Relaxed structures from a DFT study of F on O's site in amorphous InGaZnO4 (cooled at 3 K/ps)

They can include metastable forms and reference structures, such as a clean host or a free molecule. Learned potentials proposed many of the starting structures, and made any amorphous part.

A periodic cell (FGa24In24O95Zn24, charge +1), relaxed in r2SCAN:
168
Lattice="12.854 0 0 0 12.854 0 0 0 12.854" pbc="T T T"
In 3.369 3.945 0.038
O 0.443 7.97 0.167
In 6.054 11.777 0.429
O 12.634 2.464 0.497
Ga 1.845 9.339 0.585
O 5.044 2.776 0.724
O 1.74 0.057 0.774
Zn 1.422 6.291 0.85
In 11.64 11.649 0.801
O 9.927 12.841 0.825
Ga 11.969 4.151 0.863
O 10.57 9.906 0.927
O 7.872 10.772 0.995
O 7.366 6.904 1.144
O 10.397 7.151 1.051
In 5.481 6.039 1.234
Ga 11.784 8.539 1.217
In 3.649 0.96 1.298
O 0.321 10.22 1.311
O 7.84 2.673 1.375
Zn 9.676 1.781 1.471
Zn 8.599 4.519 1.549
O 2.46 2.744 1.564
O 3.313 5.386 1.708
In 7.071 8.894 1.694
O 10.442 3.657 1.801
O 2.901 10.204 1.827
O 0.166 5.264 1.867
O 5.549 0.373 2.028
In 0.765 1.625 2.125
O 4.853 7.867 2.146
F 1.811 7.532 2.51
O 5.766 10.449 2.464
O 12.479 12.662 2.495
In 6.023 2.638 2.632
Zn 9.02 10.9 2.578
In 1.388 11.407 2.718
O 5.991 4.794 2.804
Ga 4.266 9.505 2.791
Zn 3.546 6.728 3.12
O 11.915 8.192 3.098
O 8.685 8.902 3.078
O 2.393 0.343 3.154
Zn 2.926 3.93 3.159
In 10.022 7.009 3.184
O 8.651 5.432 3.28
O 10.235 1.295 3.382
Zn 6.115 12.108 3.555
O 4.193 2.541 3.729
O 0.001 2.595 3.81
In 0.319 6.182 3.785
In 10.98 3.545 3.879
O 7.989 12.105 3.886
Ga 11.319 12.741 3.917
O 10.526 11.01 3.992
Ga 6.992 5.713 4.057
O 11.288 5.556 4.243
Ga 3.557 0.983 4.42
O 6.843 2.058 4.416
O 0.518 10.396 4.4
O 3.703 9.402 4.543
Ga 11.55 9.433 4.504
O 1.788 4.653 4.629
O 6.711 7.483 4.598
In 8.65 1.308 4.722
O 4.005 6.278 4.846
O 4.602 12.357 4.803
Zn 8.297 8.509 4.962
Zn 1.843 9.095 5.143
O 10.223 7.957 5.187
O 1.238 7.319 5.269
Zn 1.136 2.821 5.374
Zn 8.87 11.341 5.425
O 12.155 0.203 5.513
O 9.96 2.922 5.566
O 6.788 4.864 5.667
In 4.936 7.954 5.745
O 2.465 1.411 5.829
Ga 2.48 6.031 5.928
Zn 6.34 3.012 5.971
Ga 4.015 11.128 6.025
O 9.219 0.129 6.295
O 11.721 9.866 6.356
In 0.249 11.446 6.357
Zn 11.286 1.61 6.485
O 8.569 9.772 6.499
O 2.253 10.608 6.54
O 5.259 9.917 6.583
Zn 10.542 6.707 6.662
O 0.136 2.64 7.105
O 5.001 2.466 7.181
Ga 6.989 5.768 7.222
O 3.496 7.236 7.217
Ga 3.546 1.437 7.32
O 11.343 5.12 7.384
O 1.544 5.416 7.434
O 6.348 7.546 7.429
Ga 10.256 9.671 7.47
O 7.701 2.698 7.554
In 9.571 3.894 7.56
O 8.762 5.877 7.616
O 3.922 12.423 7.587
Ga 0.079 4.385 7.823
In 6.866 9.699 7.805
Zn 8.563 0.889 7.906
O 10.341 2 8.067
O 10.277 8.016 8.255
O 6.895 11.778 8.399
O 0.527 12.04 8.41
O 5.895 4.988 8.5
Zn 1.91 7.054 8.549
O 10.21 11.157 8.509
O 2.575 2.237 8.62
In 2.367 10.94 8.693
In 0.721 1.428 8.938
In 6.109 2.877 8.927
In 4.864 6.808 8.853
Ga 5.242 12.228 8.974
O 2.006 8.941 9.2
Zn 8.708 7.147 9.259
Zn 2.685 3.974 9.542
O 0.574 3.922 9.616
O 7.765 9.461 9.63
Zn 8.528 11.452 9.569
O 5.148 1.055 9.703
O 3.169 5.867 9.707
O 8.742 0.687 9.843
O 9.802 3.859 9.794
O 4.117 10.999 9.834
Ga 10.12 2.003 9.924
Zn 11.292 7.845 9.933
O 11.864 1.071 10.026
O 0.214 6.837 10.044
In 11.617 11.578 9.996
O 7.074 6.865 10.28
O 4.916 8.314 10.318
O 2.075 0.308 10.46
O 12.012 9.568 10.489
O 6.765 3.384 10.812
Ga 3.706 1.153 10.866
Ga 0.363 5.212 10.929
O 9.927 6.785 10.876
In 0.951 8.661 10.948
Ga 6.705 8.648 10.962
O 3.377 2.94 11.103
Zn 6.667 5.236 11.109
Ga 10.013 4.935 11.207
Ga 3.999 9.705 11.248
O 9.722 11.478 11.217
Zn 3.474 6.583 11.479
O 2.115 10.478 11.802
Ga 9.105 0.24 11.93
O 10.029 1.887 11.851
O 12.534 12.252 11.873
Zn 11.977 1.408 11.962
O 11.723 4.789 11.977
Ga 1.567 12.239 11.966
O 1.829 5.308 12.082
O 4.944 5.482 12.185
O 2.953 8.275 12.215
O 8.101 8.587 12.235
O 5.611 9.995 12.163
O 4.324 0.152 12.33
O 7.296 0.287 12.251
In 6.702 2.218 12.455
O 8.652 5.122 12.486
Zn 9.154 10.151 12.472
Ga 8.922 7.005 12.743

A periodic cell (FGa24In24O95Zn24, charge +1), relaxed in HSE06:
168
Lattice="12.854 0 0 0 12.854 0 0 0 12.854" pbc="T T T"
In 3.373 3.94 0.057
O 0.451 8.002 0.174
In 6.059 11.784 0.394
O 12.635 2.449 0.506
Ga 1.836 9.372 0.561
O 5.052 2.774 0.738
O 1.748 0.042 0.785
In 11.641 11.67 0.811
O 9.93 12.849 0.803
Ga 11.967 4.13 0.866
Zn 1.382 6.299 0.852
O 10.574 9.938 0.935
O 7.852 10.775 1
O 7.336 6.946 1.112
O 10.391 7.19 1.054
In 5.483 6.042 1.247
Ga 11.783 8.569 1.225
In 3.653 0.95 1.297
O 0.313 10.244 1.308
O 7.835 2.673 1.372
Zn 9.662 1.767 1.49
O 2.465 2.717 1.556
Zn 8.618 4.512 1.556
O 3.332 5.348 1.726
In 7.079 8.903 1.709
O 10.451 3.637 1.818
O 2.873 10.171 1.849
O 0.158 5.245 1.87
O 5.542 0.341 2.001
In 0.772 1.616 2.125
O 4.817 7.839 2.146
F 1.791 7.474 2.529
O 5.754 10.408 2.46
O 12.479 12.666 2.504
In 6.03 2.649 2.633
Zn 9.01 10.902 2.588
In 1.381 11.405 2.716
O 6.015 4.801 2.803
Ga 4.254 9.474 2.789
Zn 3.539 6.7 3.132
O 11.903 8.216 3.098
O 8.682 8.911 3.082
O 2.388 0.328 3.157
Zn 2.943 3.906 3.157
In 10.042 7.018 3.181
O 8.649 5.477 3.261
O 10.229 1.277 3.393
Zn 6.107 12.076 3.525
O 4.206 2.505 3.707
O 0.006 2.579 3.812
In 0.332 6.138 3.796
In 10.996 3.535 3.882
O 7.978 12.106 3.887
Ga 11.324 12.739 3.927
O 10.524 11.019 4.003
Ga 7.001 5.721 4.064
O 11.297 5.544 4.209
Ga 3.562 0.96 4.413
O 6.877 2.105 4.406
O 0.518 10.403 4.4
O 3.706 9.367 4.542
Ga 11.539 9.44 4.503
O 1.796 4.64 4.626
O 6.704 7.485 4.601
In 8.652 1.307 4.72
O 4.601 12.334 4.79
O 4.003 6.263 4.863
Zn 8.3 8.502 4.961
Zn 1.838 9.085 5.118
O 10.223 7.947 5.183
O 1.236 7.302 5.258
Zn 1.149 2.811 5.379
Zn 8.858 11.349 5.428
O 12.141 0.19 5.532
O 9.971 2.924 5.559
O 6.803 4.883 5.678
In 4.933 7.938 5.745
O 2.501 1.423 5.826
Ga 2.479 6.029 5.932
Zn 6.355 3.028 5.977
Ga 4.028 11.121 6.026
O 9.17 0.139 6.298
O 11.718 9.873 6.348
In 0.247 11.439 6.351
Zn 11.306 1.642 6.482
O 8.569 9.775 6.501
O 2.257 10.612 6.52
O 5.257 9.9 6.583
Zn 10.538 6.718 6.689
O 0.153 2.636 7.119
O 5.023 2.459 7.19
Ga 6.992 5.764 7.245
O 3.496 7.23 7.218
Ga 3.565 1.439 7.325
O 11.351 5.109 7.37
O 1.538 5.413 7.427
O 6.336 7.532 7.426
Ga 10.258 9.675 7.467
O 7.709 2.736 7.575
In 9.58 3.913 7.575
O 8.761 5.883 7.641
O 3.937 12.422 7.569
Ga 0.082 4.378 7.833
In 6.861 9.674 7.799
Zn 8.585 0.939 7.904
O 10.349 2.027 8.063
O 10.303 8.027 8.251
O 0.56 12.033 8.393
O 5.886 4.991 8.515
O 10.227 11.155 8.511
O 6.858 11.709 8.466
O 2.574 2.228 8.617
Zn 1.907 7.042 8.55
In 2.357 10.896 8.651
In 4.851 6.812 8.846
In 0.741 1.392 8.936
In 6.112 2.88 8.932
Ga 5.213 12.222 8.985
O 1.984 8.932 9.186
Zn 8.7 7.196 9.279
Zn 8.534 11.446 9.549
O 0.579 3.949 9.624
Zn 2.674 3.971 9.558
O 7.812 9.377 9.58
O 5.124 1.057 9.688
O 3.174 5.874 9.71
O 8.759 0.692 9.828
O 9.822 3.865 9.806
O 4.052 11.02 9.833
Ga 10.137 2.009 9.917
Zn 11.297 7.853 9.938
O 11.876 1.057 10.003
In 11.601 11.577 10.013
O 0.218 6.85 10.073
O 7.067 6.85 10.307
O 4.949 8.358 10.254
O 2.047 0.37 10.507
O 12.024 9.581 10.484
O 6.74 3.372 10.823
Ga 3.698 1.175 10.87
Ga 0.362 5.224 10.943
O 9.931 6.791 10.875
Ga 6.723 8.642 10.941
In 0.952 8.678 10.94
O 3.393 2.963 11.115
Zn 6.614 5.226 11.101
Ga 10.017 4.949 11.214
Ga 4.008 9.701 11.215
O 9.703 11.481 11.206
Zn 3.445 6.567 11.494
O 10.044 1.881 11.829
O 2.087 10.491 11.803
Ga 9.108 0.251 11.91
O 12.518 12.26 11.881
Zn 11.979 1.409 11.951
O 11.727 4.787 11.987
Ga 1.551 12.248 11.972
O 1.828 5.313 12.1
O 5.614 10.024 12.118
O 7.303 0.303 12.244
O 4.926 5.489 12.212
O 2.948 8.301 12.162
O 8.117 8.601 12.208
O 4.331 0.181 12.325
In 6.692 2.217 12.466
O 8.683 5.14 12.51
Zn 9.153 10.167 12.49
Ga 8.919 7.022 12.742

A periodic cell (FGa24In24O95Zn24, charge -1), relaxed in r2SCAN:
168
Lattice="12.854 0 0 0 12.854 0 0 0 12.854" pbc="T T T"
In 3.372 3.971 0.093
O 5.783 8.021 0.131
O 0.642 7.996 0.199
O 12.646 2.485 0.521
Ga 1.897 9.457 0.548
In 6.183 11.678 0.451
O 10.096 0.139 0.693
O 10.751 9.763 0.696
O 1.837 0.051 0.785
O 4.996 2.821 0.872
Ga 11.939 4.158 0.879
In 11.617 11.588 0.934
Zn 1.473 6.26 0.963
In 5.665 6.182 1.097
O 10.612 7.014 1.077
O 8.023 10.759 1.068
Ga 11.921 8.473 1.236
In 3.674 0.997 1.305
O 7.766 2.718 1.297
O 7.8 6.567 1.326
O 0.377 10.239 1.406
Zn 9.529 1.797 1.489
Zn 8.526 4.584 1.524
In 7.264 8.764 1.515
O 2.452 2.783 1.633
O 3.3 5.425 1.743
O 10.387 3.657 1.791
O 2.99 10.159 1.848
O 0.162 5.224 1.902
O 5.519 0.2 1.958
In 0.755 1.708 2.191
O 5.784 10.174 2.384
O 12.558 12.732 2.503
In 6.084 2.798 2.667
F 1.75 7.427 2.666
Ga 4.294 9.17 2.745
In 1.483 11.437 2.733
O 5.991 4.946 2.77
Zn 8.895 10.792 2.836
Zn 3.779 6.875 2.959
O 11.944 8.165 3.119
O 8.715 8.787 3.063
O 2.419 0.404 3.183
Zn 3.013 4.012 3.198
In 10.023 6.959 3.194
O 10.049 1.131 3.372
Zn 5.94 11.871 3.438
O 8.764 5.253 3.486
O 10.689 10.969 3.607
O 4.264 2.584 3.768
In 0.34 6.179 3.831
Ga 11.308 12.722 3.848
O 12.7 2.581 3.894
In 10.787 3.616 3.886
Ga 7.061 5.705 4.083
O 7.755 11.811 4.096
O 7.032 2.199 4.346
O 11.315 5.567 4.289
Ga 3.597 1.03 4.445
Ga 11.536 9.463 4.434
O 0.569 10.418 4.407
O 6.742 7.486 4.551
O 3.77 9.508 4.633
O 1.798 4.647 4.656
In 8.557 0.97 4.769
O 3.976 6.314 4.766
O 4.618 12.384 4.808
Zn 8.294 8.559 5.013
Zn 1.88 9.081 5.131
O 10.198 7.972 5.175
Zn 1.129 2.868 5.354
O 1.21 7.335 5.37
O 11.949 0.135 5.539
O 9.921 2.81 5.567
O 6.72 4.876 5.681
In 4.992 7.942 5.693
O 2.475 1.458 5.837
Ga 2.519 6.064 5.91
Zn 6.455 2.967 5.97
Ga 4.049 11.059 5.958
Zn 7.355 11.252 5.987
O 11.598 9.963 6.261
In 0.215 11.445 6.323
Zn 11.394 1.738 6.422
O 8.038 0.078 6.5
O 5.596 10.103 6.457
O 2.262 10.623 6.524
O 8.368 9.684 6.649
Zn 10.525 6.762 6.687
O 5.058 2.416 7.13
O 0.167 2.674 7.137
O 3.552 7.262 7.191
Ga 3.58 1.422 7.324
O 11.38 5.13 7.301
Ga 7.015 5.698 7.263
O 6.316 7.464 7.394
Ga 10.123 9.742 7.385
In 9.617 3.898 7.514
O 1.632 5.402 7.456
O 7.712 2.881 7.629
O 3.949 12.399 7.559
O 8.775 5.894 7.673
Ga 0.111 4.441 7.828
Zn 8.472 1.011 8.009
O 10.299 1.881 7.982
O 10.325 8.083 8.199
In 6.656 9.421 8.212
O 0.521 12.098 8.357
O 5.847 4.962 8.501
Zn 1.947 7.099 8.505
O 10.178 11.198 8.487
O 2.617 2.237 8.643
In 2.303 10.958 8.627
O 6.774 11.492 8.704
In 6.063 2.899 8.931
In 4.888 6.776 8.896
In 0.731 1.457 8.969
Ga 5.171 12.217 9.033
O 1.978 8.966 9.1
Zn 8.698 7.288 9.353
Zn 2.683 4.05 9.509
O 5.075 1.088 9.627
O 0.599 3.979 9.618
Zn 8.522 11.365 9.588
O 10.011 3.85 9.661
O 3.172 5.952 9.741
Zn 11.339 7.898 9.85
O 7.966 9.198 9.794
O 8.743 0.716 9.878
Ga 10.192 1.989 9.865
O 5.172 8.64 9.859
O 3.906 11.154 9.906
O 11.876 1.049 10.038
O 0.251 6.874 10.047
In 11.585 11.598 10.003
O 6.992 6.779 10.365
O 12.073 9.605 10.414
O 1.986 0.43 10.54
Ga 3.625 1.284 10.797
O 6.715 3.265 10.85
O 10.027 6.772 10.823
In 1.016 8.711 10.912
Ga 0.406 5.266 10.956
O 3.352 3.066 11.088
Ga 10.106 4.899 11.1
Ga 4.169 9.721 11.08
Zn 6.788 5.11 11.194
O 9.704 11.509 11.193
Ga 6.731 8.49 11.255
Zn 3.505 6.554 11.573
O 10.024 2.006 11.766
O 5.781 10.306 11.803
O 1.967 10.532 11.821
Ga 9.128 0.328 11.861
O 3.076 8.393 11.934
O 11.768 4.797 11.974
Ga 1.459 12.285 11.99
O 12.452 12.264 11.954
Zn 11.848 1.353 12.1
O 1.857 5.372 12.119
O 4.938 5.358 12.19
O 7.374 0.253 12.337
O 4.521 0.56 12.26
O 8.734 5.06 12.328
In 6.405 2.024 12.434
O 8.323 8.499 12.364
Zn 9.246 10.162 12.448
Ga 9.16 6.897 12.751

A periodic cell (FGa24In24O95Zn24, charge -1), relaxed in HSE06:
168
Lattice="12.854 0 0 0 12.854 0 0 0 12.854" pbc="T T T"
In 3.379 3.972 0.1
O 5.798 8.041 0.107
O 0.643 8.019 0.212
In 6.203 11.67 0.419
O 12.636 2.471 0.54
Ga 1.883 9.474 0.554
O 10.096 0.154 0.687
O 10.763 9.799 0.71
O 1.848 0.036 0.788
O 4.997 2.821 0.895
Ga 11.941 4.144 0.888
In 11.624 11.616 0.927
Zn 1.462 6.26 0.969
In 5.663 6.223 1.092
O 10.603 7.046 1.081
O 8.013 10.758 1.074
Ga 11.919 8.497 1.245
In 3.675 0.992 1.289
O 7.754 2.73 1.32
O 7.782 6.575 1.294
O 0.371 10.264 1.408
Zn 9.518 1.794 1.518
Zn 8.54 4.593 1.528
In 7.275 8.763 1.5
O 2.444 2.755 1.608
O 3.278 5.395 1.748
O 10.396 3.648 1.817
O 5.471 0.115 1.909
O 0.151 5.222 1.905
O 2.968 10.121 1.88
In 0.756 1.689 2.191
O 5.787 10.113 2.385
O 12.546 12.729 2.511
In 6.077 2.869 2.681
F 1.749 7.406 2.677
Ga 4.294 9.127 2.738
In 1.478 11.434 2.737
O 5.979 4.996 2.776
Zn 8.881 10.78 2.854
Zn 3.782 6.81 2.992
O 11.939 8.184 3.121
O 8.708 8.777 3.058
O 2.396 0.395 3.188
Zn 2.983 3.978 3.183
In 10.039 6.975 3.193
O 10.028 1.095 3.393
Zn 5.907 11.82 3.407
O 8.757 5.304 3.469
O 10.67 10.966 3.644
O 4.255 2.558 3.736
In 0.348 6.163 3.834
O 12.713 2.577 3.888
In 10.821 3.624 3.897
Ga 11.304 12.708 3.862
Ga 7.066 5.736 4.086
O 7.716 11.801 4.095
O 7.011 2.208 4.343
O 11.323 5.575 4.268
Ga 3.591 1.013 4.433
Ga 11.525 9.463 4.445
O 0.572 10.422 4.411
O 6.736 7.5 4.574
O 3.786 9.47 4.634
In 8.504 0.944 4.729
O 1.793 4.64 4.654
O 3.984 6.293 4.805
O 4.599 12.36 4.787
Zn 8.299 8.56 5.016
Zn 1.884 9.074 5.115
O 10.203 7.975 5.176
Zn 1.137 2.857 5.364
O 1.213 7.323 5.361
O 11.965 0.13 5.54
O 9.94 2.837 5.56
O 6.747 4.891 5.68
In 4.987 7.933 5.703
O 2.509 1.473 5.838
Ga 2.511 6.059 5.917
Zn 6.465 2.988 5.98
Ga 4.056 11.045 5.952
Zn 7.354 11.257 6.006
O 11.605 9.964 6.268
In 0.22 11.437 6.314
Zn 11.391 1.742 6.407
O 8.06 0.086 6.484
O 5.595 10.099 6.467
O 2.273 10.618 6.509
Zn 10.529 6.769 6.703
O 8.377 9.691 6.654
O 5.065 2.432 7.144
O 0.171 2.667 7.147
O 3.549 7.266 7.198
Ga 3.599 1.425 7.333
O 11.387 5.124 7.297
Ga 7.023 5.704 7.268
O 6.314 7.464 7.397
Ga 10.129 9.744 7.392
In 9.628 3.905 7.515
O 1.624 5.401 7.454
O 3.957 12.399 7.547
O 7.717 2.9 7.64
O 8.781 5.891 7.675
Ga 0.11 4.432 7.837
Zn 8.486 1.038 7.986
O 10.304 1.9 7.971
O 10.34 8.09 8.205
In 6.655 9.416 8.213
O 0.563 12.095 8.325
O 5.855 4.97 8.503
Zn 1.944 7.096 8.514
O 10.188 11.19 8.501
O 2.608 2.221 8.646
In 2.313 10.934 8.598
O 6.759 11.483 8.705
In 0.742 1.404 8.943
In 6.07 2.909 8.935
In 4.879 6.772 8.874
Ga 5.159 12.214 9.029
O 1.946 8.972 9.089
Zn 8.708 7.281 9.362
Zn 2.658 4.051 9.519
O 5.056 1.091 9.599
O 0.595 4.014 9.626
Zn 8.518 11.383 9.579
O 10.02 3.848 9.664
O 3.181 5.958 9.736
Ga 10.203 1.982 9.847
O 5.187 8.619 9.849
O 7.962 9.188 9.78
O 8.753 0.712 9.859
Zn 11.348 7.908 9.86
O 3.899 11.129 9.884
O 11.885 1.025 10.007
In 11.561 11.593 10.029
O 0.258 6.896 10.078
O 7.016 6.767 10.381
O 12.079 9.619 10.426
O 1.984 0.443 10.554
Ga 3.615 1.315 10.776
O 10.041 6.764 10.827
O 6.678 3.259 10.862
In 1.022 8.734 10.914
Ga 0.407 5.284 10.971
O 3.345 3.089 11.092
Ga 10.119 4.893 11.103
Ga 4.193 9.704 11.061
Zn 6.779 5.105 11.21
Ga 6.75 8.477 11.244
O 9.69 11.518 11.199
Zn 3.496 6.556 11.568
O 10.039 1.998 11.738
O 5.786 10.32 11.78
O 1.942 10.535 11.833
Ga 9.128 0.341 11.855
O 3.075 8.408 11.907
O 11.776 4.79 11.986
Ga 1.459 12.289 11.991
O 12.452 12.28 11.954
Zn 11.855 1.364 12.084
O 1.862 5.381 12.126
O 4.519 0.618 12.238
O 4.934 5.369 12.218
O 7.379 0.277 12.345
O 8.759 5.059 12.336
In 6.383 2.024 12.448
O 8.339 8.503 12.355
Zn 9.253 10.169 12.466
Ga 9.166 6.899 12.744
